Relaxed crystal structures

PtSi2O6 (I4/mmm), relaxed in r2SCAN:
{"group": "I4/mmm", "cell": {"a": 10.193, "c": 5.499}, "sites": [["Pt", "4d", 0, 0.5, 0.25], ["Si", "8i", 0.2196, 0, 0], ["O", "8h", 0.1288, 0.1288, 0], ["O", "16n", 0, 0.3117, 0.2425]]}

PtSi2O6 (C2/c), relaxed in r2SCAN:
{"group": "C2/c", "cell": {"a": 9.545, "b": 8.564, "c": 5.372, "beta": 111.35}, "sites": [["Pt", "4e", 0, 0.9109, 0.25], ["Si", "8f", 0.3088, 0.0883, 0.2643], ["O", "8f", 0.1191, 0.0815, 0.1464], ["O", "8f", 0.3614, 0.2655, 0.3259], ["O", "8f", 0.3598, 0.0126, 0.0361]]}

PtSi2O6 (P-1), relaxed in r2SCAN:
{"group": "P-1", "cell": {"a": 5.268, "b": 5.27, "c": 9.486, "alpha": 87.83, "beta": 95.95, "gamma": 119.43}, "sites": [["Pt", "2i", 0.6616, 0.3383, 0], ["Si", "2i", 0.7047, -0.0104, 0.2901], ["Si", "2i", 0.0391, 0.6549, 0.2903], ["O", "2i", 0.6726, -0.0041, 0.1148], ["O", "2i", 0.015, 0.6522, 0.1149], ["O", "2i", 0.3876, 0.3682, 0.1135], ["O", "2i", 0.3827, 0.8233, 0.3451], ["O", "2i", 0.8821, 0.3237, 0.3457], ["O", "2i", 0.8834, 0.8245, 0.3448]]}

PtSi2O6 (P-3), relaxed in r2SCAN:
{"group": "P-3", "cell": {"a": 5.31, "c": 31.918}, "sites": [["Pt", "2c", 0, 0, 0.4312], ["Pt", "2d", "1/3", "2/3", 0.4312], ["Pt", "2d", "1/3", "2/3", 0.5688], ["Si", "2d", "1/3", "2/3", 0.0506], ["Si", "2d", "1/3", "2/3", 0.9496], ["Si", "2c", 0, 0, 0.1842], ["Si", "2c", 0, 0, 0.2853], ["Si", "2d", "1/3", "2/3", 0.8157], ["Si", "2d", "1/3", "2/3", 0.7147], ["O", "2d", "1/3", "2/3", 0], ["O", "6g", 0.5001, 0.0001, 0.0669], ["O", "2c", 0, 0, 0.2348], ["O", "2d", "1/3", "2/3", 0.7652], ["O", "6g", 0.8332, 0.6666, 0.1679], ["O", "6g", 0.8255, 0.6667, 0.3017], ["O", "6g", 0.3333, 0.0002, 0.4616], ["O", "6g", 0.6664, -0.0003, 0.4007]]}

PtSi2O6 (P42/mnm), relaxed in r2SCAN:
{"group": "P4_2/mnm", "cell": {"a": 4.319, "c": 8.482}, "sites": [["Pt", "2a", 0, 0, 0], ["Si", "4e", 0, 0, 0.3328], ["O", "4f", 0.3233, 0.3233, 0], ["O", "8j", 0.2978, 0.2978, 0.3172]]}

PtSi2O6 (C2), relaxed in r2SCAN:
{"group": "C2", "cell": {"a": 5.273, "b": 9.185, "c": 30.155, "beta": 91.71}, "sites": [["Pt", "4c", 0.0107, 0, 0.5735], ["Pt", "4c", 0.0108, 0.3334, 0.5734], ["Pt", "4c", 0.0108, 0.6665, 0.5733], ["Si", "4c", 0.0148, 0.2497, 0.0868], ["Si", "4c", 0.1951, 0.1616, 0.7114], ["Si", "4c", 0.207, 0.838, 0.7115], ["Si", "4c", 0.215, 0.9998, 0.7968], ["Si", "4c", 0.225, 0.4997, 0.856], ["Si", "4c", 0.2451, 0.9997, 0.971], ["O", "2a", 0, 0.5391, 0], ["O", "2a", 0, 0.9602, 0], ["O", "4c", 0.0297, 0.972, 0.1737], ["O", "4c", 0.0312, 0.5276, 0.1734], ["O", "4c", 0.0505, 0.7494, 0.3004], ["O", "4c", 0.0515, 0.2503, 0.3064], ["O", "4c", 0.1603, 0.1665, 0.4591], ["O", "4c", 0.1612, 0.4998, 0.4591], ["O", "4c", 0.1607, 0.8336, 0.4591], ["O", "4c", 0.1702, 0.354, 0.8848], ["O", "4c", 0.171, 0.1428, 0.942], ["O", "4c", 0.1774, 0.1411, 0.7649], ["O", "4c", 0.182, 0.5001, 0.606], ["O", "4c", 0.1819, 0.8328, 0.6058], ["O", "4c", 0.1828, 0.1671, 0.6058], ["O", "4c", 0.1908, 0.3566, 0.058], ["O", "4c", 0.1965, 0.9998, 0.6897], ["O", "4c", 0.2095, 0.1452, 0.1151], ["O", "4c", 0.2426, 0.8586, 0.7649]]}

PtSi2O6 (C2), relaxed in r2SCAN:
{"group": "C2", "cell": {"a": 5.02, "b": 8.828, "c": 40.182, "beta": 88.84}, "sites": [["Pt", "2a", 0, 0.3333, 0], ["Pt", "2a", 0, 0.6659, 0], ["Pt", "4c", -0.011, -0.0029, 0.0538], ["Pt", "4c", -0.0176, 0.3347, 0.1074], ["Pt", "4c", -0.0149, 0.6663, 0.1076], ["O", "4c", 0.3446, -0.0003, 0.0276], ["O", "4c", -0.1765, 0.1731, 0.0278], ["O", "4c", -0.1788, -0.1756, 0.0281], ["O", "4c", -0.3603, -0.0024, 0.0794], ["O", "4c", 0.1626, 0.1753, 0.0804], ["O", "4c", 0.1564, -0.1754, 0.0794], ["O", "4c", 0.3003, 0.0058, 0.1371], ["O", "4c", -0.1703, 0.1719, 0.138], ["O", "4c", -0.198, -0.1793, 0.1329], ["Si", "4c", 0.0499, 0.0762, 0.1613], ["O", "4c", 0.1986, 0.1778, 0.1886], ["O", "4c", -0.1231, -0.0369, 0.1841], ["Si", "4c", 0.3092, 0.3223, 0.2083], ["O", "4c", 0.5806, 0.2777, 0.2269], ["O", "4c", 0.0806, 0.3739, 0.2348], ["Si", "4c", 0.7983, 0.3368, 0.2531], ["O", "4c", 0.8324, 0.205, 0.2805], ["O", "4c", 0.6973, 0.4923, 0.2702], ["Si", "4c", 0.0156, 0.0787, 0.2979], ["O", "4c", 0.2074, 0.1626, 0.324], ["O", "4c", -0.174, -0.0442, 0.3164], ["Si", "4c", 0.2996, 0.316, 0.3423], ["O", "4c", 0.5848, 0.2844, 0.3588], ["O", "4c", 0.0828, 0.3618, 0.3708], ["Si", "4c", 0.792, 0.3308, 0.3873], ["O", "4c", 0.8109, 0.1922, 0.4134], ["O", "4c", 0.6926, 0.4844, 0.4055], ["Si", "4c", -0.0018, 0.0705, 0.4318], ["O", "4c", 0.1784, 0.1585, 0.4584], ["O", "4c", -0.1897, -0.0527, 0.4503], ["Si", "4c", 0.2483, 0.3152, 0.477], ["O", "2b", 0, 0.3697, 0.5], ["O", "2b", 0, 0.7834, 0.5]]}

PtO2 (P-31m), relaxed in r2SCAN:
{"group": "P-31m", "cell": {"a": 5.143, "c": 4.198}, "sites": [["Pt", "2c", "1/3", "2/3", 0], ["Pt", "1b", 0, 0, 0.5], ["O", "6k", 0.3469, 0, 0.2576]]}

PtSi2O6 (P-3), relaxed in r2SCAN:
{"group": "P-3", "cell": {"a": 5.308, "c": 32.57}, "sites": [["Pt", "2c", 0, 0, 0.1925], ["Pt", "2d", "1/3", "2/3", 0.1924], ["Pt", "2d", "1/3", "2/3", 0.8075], ["Si", "2d", "1/3", "2/3", 0.0495], ["Si", "2d", "1/3", "2/3", 0.9505], ["Si", "2c", 0, 0, 0.3354], ["Si", "2c", 0, 0, 0.4344], ["Si", "2d", "1/3", "2/3", 0.6645], ["Si", "2d", "1/3", "2/3", 0.5655], ["O", "2d", "1/3", "2/3", 0], ["O", "6g", 0.492, 0, 0.0656], ["O", "2c", 0, 0, 0.3849], ["O", "2d", "1/3", "2/3", 0.615], ["O", "6g", 0.8414, 0.6666, 0.3194], ["O", "6g", 0.8334, 0.6668, 0.4505], ["O", "6g", 0.3335, -0.0003, 0.2223], ["O", "6g", 0.6672, 0.0002, 0.1626]]}

PtSi2O6 (P-1), relaxed in r2SCAN:
{"group": "P-1", "cell": {"a": 5.314, "b": 5.317, "c": 30.241, "alpha": 88.19, "beta": 93.33, "gamma": 119.99}, "sites": [["Pt", "2i", 0.643, 0.3347, 0.4274], ["Pt", "2i", 0.9767, 0.0015, 0.4274], ["Pt", "2i", 0.3098, 0.6679, 0.4274], ["Si", "2i", 0.3507, 0.6661, 0.0534], ["Si", "2i", 0.3164, 0.6682, 0.9466], ["Si", "2i", 0.5653, 0.0063, 0.1845], ["Si", "2i", 0.8983, 0.6725, 0.1846], ["Si", "2i", 0.5996, 0.0043, 0.2913], ["Si", "2i", 0.9326, 0.6703, 0.2914], ["O", "2i", 0.3348, 0.6695, 0], ["O", "2i", 0.5229, -0.0014, 0.071], ["O", "2i", 0.0227, 0.499, 0.0705], ["O", "2i", 0.5226, 0.4986, 0.0705], ["O", "2i", 0.5831, 0.0066, 0.2379], ["O", "2i", 0.9148, 0.6701, 0.238], ["O", "2i", 0.7261, 0.3398, 0.1671], ["O", "2i", 0.2262, 0.8395, 0.1674], ["O", "2i", 0.7263, 0.8396, 0.1674], ["O", "2i", 0.771, 0.337, 0.3087], ["O", "2i", 0.2716, 0.8363, 0.3085], ["O", "2i", 0.7723, 0.8377, 0.3085], ["O", "2i", 0.2994, 0.3354, 0.3952], ["O", "2i", 0.6328, 0.002, 0.3954], ["O", "2i", 0.9662, 0.6687, 0.3954], ["O", "2i", 0.9869, 0.3341, 0.4595], ["O", "2i", 0.3202, 0.0008, 0.4595], ["O", "2i", 0.6536, 0.6675, 0.4595]]}

PtSi2O6 (P-1), relaxed in r2SCAN+rVV10:
{"group": "P-1", "cell": {"a": 5.314, "b": 5.312, "c": 29.188, "alpha": 91.75, "beta": 89.23, "gamma": 119.99}, "sites": [["Pt", "2i", 0.3358, 0.0331, 0.1899], ["Pt", "2i", 0.6693, 0.7002, 0.1899], ["Pt", "2i", 0.0022, 0.3659, 0.1899], ["Si", "2i", 0.334, 0.6763, 0.0552], ["Si", "2i", 0.6674, 0.343, 0.0552], ["Si", "2i", 0.004, 0.7231, 0.3246], ["Si", "2i", 0.3379, 0.3901, 0.3247], ["Si", "2i", 0.0057, 0.7424, 0.4351], ["Si", "2i", 0.3394, 0.4093, 0.4352], ["O", "2i", 0.3332, 0.6666, 0], ["O", "2i", 0.5018, 0.0127, 0.0729], ["O", "2i", 0.001, 0.5136, 0.0729], ["O", "2i", 0.5001, 0.5118, 0.0729], ["O", "2i", 0.0021, 0.0272, 0.1565], ["O", "2i", 0.3353, 0.6939, 0.157], ["O", "2i", 0.6687, 0.3607, 0.157], ["O", "2i", 0.6695, 0.039, 0.2233], ["O", "2i", 0.0029, 0.7055, 0.2229], ["O", "2i", 0.3362, 0.3722, 0.2229], ["O", "2i", 0.1698, 0.0535, 0.307], ["O", "2i", 0.6707, 0.5525, 0.3068], ["O", "2i", 0.1716, 0.5544, 0.307], ["O", "2i", 0.0034, 0.732, 0.3799], ["O", "2i", 0.3399, 0.4003, 0.3799], ["O", "2i", 0.1725, 0.0788, 0.4529], ["O", "2i", 0.6728, 0.5788, 0.4532], ["O", "2i", 0.173, 0.5793, 0.4529]]}

PtSi2O6 (P21/c), relaxed in r2SCAN:
{"group": "P2_1/c", "cell": {"a": 15.2, "b": 6.367, "c": 10.635, "beta": 103.46}, "sites": [["Pt", "4e", 0.0002, -0.0003, 0.2501], ["Pt", "4e", 0, 0.2499, 0.4999], ["Si", "4e", 0.2864, 0.6006, 0.6812], ["Si", "4e", 0.2943, 0.6702, 0.9536], ["Si", "4e", 0.3772, 0.2055, 0.631], ["Si", "4e", 0.4298, 0.636, 0.3373], ["O", "4e", 0.0626, 0.7506, 0.8525], ["O", "4e", 0.0633, 0.4998, 0.1026], ["O", "4e", 0.0635, 0.4999, 0.6024], ["O", "4e", 0.0634, 0.2499, 0.3524], ["O", "4e", 0.2371, 0.734, 0.5526], ["O", "4e", 0.2391, 0.6288, 0.8037], ["O", "4e", 0.2945, 0.1409, 0.1411], ["O", "4e", 0.3397, 0.0482, 0.5122], ["O", "4e", 0.3731, 0.6599, 0.4478], ["O", "4e", 0.3898, 0.6864, 0.7296], ["O", "4e", 0.4104, 0.09, 0.7692], ["O", "4e", 0.4644, 0.1748, 0.1025]]}
